Relaxed structures: P63/mmc InGaO3(10-12) on I4/mmm Na2HgO2(001)

1 cell of InGaO3(10-12) on 4 of Na2HgO2(001), with [1-210] along [010]; the film is strained by +0.8% and +0.5% in the plane and −0.5% along its normal. The learned potential PET-MAD placed the film on the substrate, for up to three pairs of terminations. DFT then relaxed up to 6 Å on each side of the interface, with the rest of the substrate held and the rest of the film rigid, and the same atoms of each slab alone.

The interface (14 Ga, 12 Hg, 14 In, 24 Na and 66 O atoms), relaxed in r2SCAN+rVV10:
130
Lattice="3.349 0 0 0 13.396 0 0 0 51.2" pbc="T T F"
Na 1.682 1.675 6.694
Na 1.682 5.024 6.694
Na 1.682 8.373 6.694
Na 1.682 11.721 6.694
O 0.01 -0.001 7.013
O 0.01 3.348 7.013
O 0.01 6.697 7.013
O 0.01 10.046 7.013
Hg 0.006 0.003 9.006
Hg 0.006 3.352 9.006
Hg 0.006 6.7 9.006
Hg 0.006 10.05 9.006
O 3.346 -0.001 10.988
O 3.346 3.348 10.988
O 3.346 6.697 10.988
O 3.346 10.046 10.988
Na 1.675 1.675 11.35
Na 1.675 5.024 11.35
Na 1.675 8.373 11.35
Na 1.675 11.721 11.35
Na 0 0 13.275
Na 0 3.349 13.275
Na 0 6.698 13.275
Na 0 10.047 13.275
O 1.675 1.675 13.646
O 1.675 5.024 13.646
O 1.675 8.373 13.646
O 1.675 11.721 13.646
Hg 1.675 1.675 15.641
Hg 1.675 5.024 15.641
Hg 1.675 8.373 15.641
Hg 1.675 11.721 15.641
O 1.675 1.675 17.636
O 1.675 5.024 17.636
O 1.675 8.373 17.636
O 1.675 11.721 17.636
Na 0 0 18.006
Na 0 3.349 18.006
Na 0 6.698 18.006
Na 0 10.047 18.006
Na 1.675 1.69 19.932
Na 1.68 11.715 19.903
Na 1.671 5.03 20.022
Na 1.676 8.364 19.99
O 3.344 0.001 20.206
O 0.001 10.054 20.287
O 0.001 3.346 20.369
O 3.346 6.701 20.474
Hg 0.053 13.37 22.171
Hg 0.06 10.081 22.265
Hg 3.327 3.32 22.356
Hg 3.32 6.72 22.467
O 0.116 13.351 24.11
O 0.116 10.09 24.227
O 3.3 3.308 24.335
O 3.312 6.735 24.466
Na 1.744 1.52 24.697
Na 1.756 8.536 24.689
Na 1.584 4.945 24.781
Na 1.803 11.766 24.793
O 1.847 0.102 26.522
O 1.877 9.922 26.742
O 0.272 5.167 27.228
Ga 0.203 9.69 27.418
In 0.18 13.36 27.664
In 1.936 6.448 27.785
O 0.238 7.877 28.043
Ga 0.255 3.678 28.339
O 0.232 1.913 28.861
O 0.217 10.789 28.992
O 1.93 4.153 29.11
O 1.893 12.952 29.152
Ga 1.894 11.177 29.878
O 1.909 6.646 29.963
In 1.901 1.303 30.303
In 0.232 8.005 30.32
O 1.901 9.371 30.678
Ga 1.911 4.892 30.852
O 0.226 0.797 31.609
O 1.901 3.092 31.583
O 0.235 5.286 31.639
O 1.903 11.967 31.656
O 0.227 7.905 32.51
Ga 0.23 12.399 32.478
In 0.225 2.558 32.907
In 1.903 9.258 32.907
Ga 0.228 6.115 33.334
O 0.228 10.611 33.306
O 1.899 2.035 34.223
O 0.224 4.335 34.175
O 1.903 6.529 34.187
O 0.23 13.228 34.207
Ga 1.904 0.25 35.06
O 1.902 9.152 35.092
In 1.899 3.806 35.49
In 0.228 10.505 35.49
Ga 1.903 7.362 35.916
O 1.903 11.858 35.889
O 1.905 1.079 36.79
O 0.225 3.282 36.805
O 1.899 5.582 36.757
O 0.228 7.776 36.769
Ga 0.23 1.497 37.642
O 0.227 10.399 37.674
In 0.225 5.053 38.072
In 1.903 11.752 38.072
Ga 0.228 8.609 38.498
O 0.228 13.106 38.471
O 0.227 2.359 39.313
O 1.9 4.541 39.404
O 0.226 6.816 39.372
O 1.902 9.005 39.353
Ga 1.901 2.728 40.089
O 1.902 11.627 40.259
In 0.227 12.95 40.648
In 1.9 6.368 40.684
O 1.902 0.944 40.929
Ga 1.903 9.811 41.132
O 1.9 3.383 41.868
O 1.903 8.058 41.949
O 0.229 10.303 41.919
O 0.224 5.65 42.052
Ga 0.226 3.915 42.608
O 0.226 13.174 42.902
In 1.9 1.207 43.073
In 0.216 7.481 43.464
Ga 0.226 11.33 43.542
O 0.225 2.426 43.72
O 1.901 11.109 44.187
O 1.887 7.063 44.496

The strained slab of P63/mmc InGaO3(10-12) alone (14 Ga, 14 In and 42 O atoms), relaxed in r2SCAN+rVV10:
70
Lattice="3.349 0 0 0 13.396 0 0 0 32" pbc="T T F"
O 1.879 0.576 6.998
O 1.911 9.9 7.3
O 0.232 5.203 7.793
Ga 0.236 9.683 7.943
In 0.207 0.17 8.019
In 1.907 6.426 8.404
O 0.234 7.852 8.588
Ga 0.231 3.71 8.888
O 0.228 1.975 9.443
O 1.905 4.219 9.634
O 0.236 10.724 9.559
O 1.914 12.962 9.56
Ga 1.91 11.213 10.349
O 1.908 6.675 10.552
In 1.904 1.261 10.803
In 0.233 8.068 10.839
O 1.909 9.397 11.223
Ga 1.906 4.896 11.396
O 0.231 0.801 12.123
O 1.905 3.086 12.093
O 1.908 12.007 12.141
O 0.232 5.266 12.174
O 0.232 7.914 13.02
Ga 0.234 12.407 12.988
In 0.229 2.567 13.418
In 1.907 9.266 13.418
Ga 0.233 6.123 13.844
O 0.233 10.62 13.817
O 1.904 2.043 14.733
O 0.228 4.343 14.685
O 1.907 6.537 14.697
O 0.235 13.237 14.718
Ga 1.909 0.259 15.57
O 1.906 9.161 15.602
In 1.904 3.814 16
In 0.233 10.514 16
Ga 1.907 7.371 16.426
O 1.907 11.867 16.399
O 1.909 1.088 17.3
O 0.229 3.291 17.315
O 1.903 5.591 17.267
O 0.233 7.785 17.28
Ga 0.234 1.506 18.152
O 0.232 10.408 18.184
In 0.229 5.061 18.582
In 1.907 11.761 18.582
Ga 0.233 8.618 19.008
O 0.233 13.114 18.981
O 0.231 2.367 19.823
O 1.904 4.549 19.914
O 0.23 6.824 19.883
O 1.907 9.013 19.863
Ga 1.906 2.737 20.599
O 1.906 11.636 20.769
In 1.904 6.376 21.194
In 0.232 12.959 21.158
O 1.907 0.953 21.439
Ga 1.908 9.82 21.642
O 1.904 3.392 22.378
O 0.233 10.311 22.429
O 1.908 8.067 22.459
O 0.228 5.659 22.562
Ga 0.23 3.924 23.118
O 0.23 13.182 23.412
In 1.904 1.215 23.583
In 0.22 7.489 23.974
Ga 0.231 11.339 24.053
O 0.23 2.435 24.23
O 1.905 11.118 24.697
O 1.892 7.072 25.006
